Relaxed structures from a DFT study of a free-standing 1.01 nm thick (0001) film of TaN (P-6m2); 7 atomic layers, both faces Ta-terminated

They can include metastable forms, forms that only their symmetry keeps from distorting, and reference structures, such as a clean host or a free molecule. Many lattices were held, and may come from another functional.

A film (3 N and 4 Ta atoms), relaxed in PBEsol:
7
Lattice="2.9372 0 0 1.4686 2.5437 0 0 0 23.7" pbc="T T F"
Ta 0 0 7.552
N 2.937 1.696 9.003
Ta 0 0 10.41
N 2.937 1.696 11.85
Ta 0 0 13.29
N 2.937 1.696 14.697
Ta 0 0 16.148

A film (3 N and 4 Ta atoms, spin-polarized), relaxed in r2SCAN:
7
Lattice="2.9372 0 0 1.4686 2.5437 0 0 0 23.7" pbc="T T F"
Ta 0 0 7.516
N 2.937 1.696 8.984
Ta 0 0 10.4
N 2.937 1.696 11.85
Ta 0 0 13.3
N 2.937 1.696 14.716
Ta 0 0 16.184
